Relaxed point defects in Ag2MgSiTe4 (I-4)

Each is one defect in a periodic cell, named by the atoms that it adds and removes. Nearby atoms may have rearranged, and its site needn't be the most stable one. Unless it was free, the lattice is the bulk crystal's, which may come from another functional.

One interstitial H atom (Ag12HMg6Si6Te24, charge +1), loosely relaxed in r2SCAN+rVV10:
49
Lattice="-9.5189 3.173 -6.1074 -3.173 9.5189 6.1074 3.173 9.5189 -6.1074" pbc="T T T"
Ag -6.295 9.501 -9.186
Ag -6.389 15.905 -9.129
Mg -3.051 12.564 -9.05
Te -7.774 7.835 -7.551
Te -4.882 11.184 -7.55
Te -7.773 14.141 -7.574
Si -6.194 6.443 -6.192
Ag -9.469 9.543 -6.09
Ag -3.113 9.534 -6.117
Si -6.315 12.69 -6.106
Ag -9.501 15.819 -6.136
Si -6.338 19.01 -6.094
H -8.432 4.041 -5.624
Te -1.451 11.243 -4.657
Te -4.831 14.151 -4.672
Te -7.821 17.541 -4.683
Te 1.408 7.729 -4.582
Te -4.813 7.848 -4.627
Te -7.796 11.249 -4.65
Te -7.588 5.058 -4.487
Ag -3.126 6.353 -3.055
Ag -9.474 12.744 -3.07
Ag -3.143 12.711 -3.053
Mg -6.299 15.87 -3.084
Mg -0.019 9.53 -3.038
Mg -6.336 9.55 -3.041
Te -1.659 1.744 -1.456
Te -10.916 11.007 -1.47
Te -4.581 10.984 -1.464
Te -4.579 4.658 -1.433
Te -1.686 8.029 -1.435
Te -8.032 8.051 -1.449
Te -7.983 14.376 -1.449
Te -1.684 14.387 -1.443
Te -4.609 17.331 -1.449
Ag -0.3 18.705 -0.278
Si -3.139 3.181 0.028
Ag -6.315 6.348 0.008
Si -3.155 9.499 0
Ag -6.301 12.628 0.006
Si -3.191 15.817 -0.006
Te -1.661 4.665 1.447
Te -8.006 10.942 1.446
Te -1.675 10.97 1.439
Te -4.661 14.366 1.445
Te -4.639 8.057 1.454
Mg -3.112 12.706 3.019
Mg -3.164 6.355 3.058
Ag -6.294 9.523 3.094

One interstitial H atom (Ag12HMg6Si6Te24, charge -1), loosely relaxed in r2SCAN+rVV10:
49
Lattice="-9.5189 3.173 -6.1074 -3.173 9.5189 6.1074 3.173 9.5189 -6.1074" pbc="T T T"
Ag -6.247 9.529 -9.247
Ag -6.466 15.696 -9.091
Te -7.876 7.968 -7.653
Te -4.819 11.222 -7.624
Te -7.893 14.094 -7.425
Ag -3.085 9.514 -6.208
Si -6.305 12.624 -6.115
Si -6.331 18.978 -6.12
Si -6.906 6.996 -5.519
Te 1.534 7.798 -4.735
Te -7.758 11.114 -4.71
Te -1.423 11.201 -4.689
Te -4.822 14.101 -4.689
Te -7.882 4.829 -4.617
Te -4.676 7.813 -4.635
H -7.727 7.859 -4.635
Te -7.739 17.488 -4.637
Mg -6.266 3.171 -3.124
Ag -3.028 6.191 -3.087
Mg -6.255 9.427 -3.068
Mg 0.07 9.484 -3.095
Ag -3.15 12.622 -3.054
Ag -9.144 12.682 -2.954
Mg -6.394 15.629 -2.974
Te -1.691 1.693 -1.508
Te -4.596 4.636 -1.46
Te -8.094 7.99 -1.515
Te -1.771 8.11 -1.545
Te -10.877 10.972 -1.513
Te -1.648 14.353 -1.486
Te -4.598 17.26 -1.541
Te -4.686 11.035 -1.403
Te -8.259 14.636 -1.339
Ag -6.539 12.837 -0.23
Ag -6.368 6.34 -0.055
Ag -0.113 6.426 -0.128
Si -3.13 15.838 -0.058
Si -3.129 3.16 -0.023
Si -3.188 9.552 -0.011
Ag -0.1 12.68 0.154
Te -4.578 14.304 1.334
Te -1.642 4.61 1.429
Te -4.633 8.012 1.399
Te -7.999 10.956 1.379
Te -1.637 10.809 1.563
Mg -3.117 6.34 3.022
Ag -6.325 9.494 3.005
Mg -3.095 12.661 3.019
Ag -3.112 9.494 5.988

One interstitial H atom (Ag12HMg6Si6Te24, atomic moments summing to 0.7 μB), relaxed in r2SCAN+rVV10:
49
Lattice="-9.5189 3.173 -6.1074 -3.173 9.5189 6.1074 3.173 9.5189 -6.1074" pbc="T T T"
Ag -6.245 9.555 -9.249
Ag -6.439 15.69 -9.133
Te -7.776 7.879 -7.664
Te -4.837 11.237 -7.612
Te -7.877 14.122 -7.45
Ag -3.091 9.541 -6.22
Si -6.307 12.663 -6.116
Si -6.33 18.986 -6.115
Si -7.013 7.063 -5.409
Te -7.842 4.808 -4.678
Te -4.717 7.796 -4.689
Te 1.519 7.794 -4.713
Te -7.755 11.123 -4.723
Te -1.42 11.212 -4.698
Te -4.819 14.113 -4.674
Te -7.754 17.507 -4.638
H -7.858 7.946 -4.547
Mg -6.262 3.186 -3.081
Ag -3.071 6.225 -3.09
Mg 0.067 9.508 -3.096
Ag -3.122 12.64 -3.074
Mg -6.245 9.45 -3.043
Ag -9.291 12.619 -3.032
Mg -6.371 15.692 -2.992
Te -1.751 8.095 -1.555
Te -1.714 1.686 -1.512
Te -8.093 7.995 -1.51
Te -10.921 10.964 -1.479
Te -1.65 14.354 -1.481
Te -4.597 17.277 -1.516
Te -4.599 4.66 -1.444
Te -4.634 11.032 -1.425
Te -8.143 14.42 -1.41
Ag -0.045 6.405 -0.178
Ag -6.425 12.744 -0.109
Si -3.127 15.839 -0.054
Si -3.129 3.171 -0.029
Ag -6.384 6.348 -0.038
Si -3.175 9.524 -0.012
Ag -0.066 12.688 0.123
Te -1.606 4.616 1.394
Te -4.622 8.002 1.402
Te -8.012 10.95 1.414
Te -4.579 14.332 1.372
Te -1.651 10.85 1.515
Mg -3.11 6.316 3.016
Ag -6.322 9.471 2.995
Mg -3.127 12.644 3.032
Ag -3.171 9.491 5.992
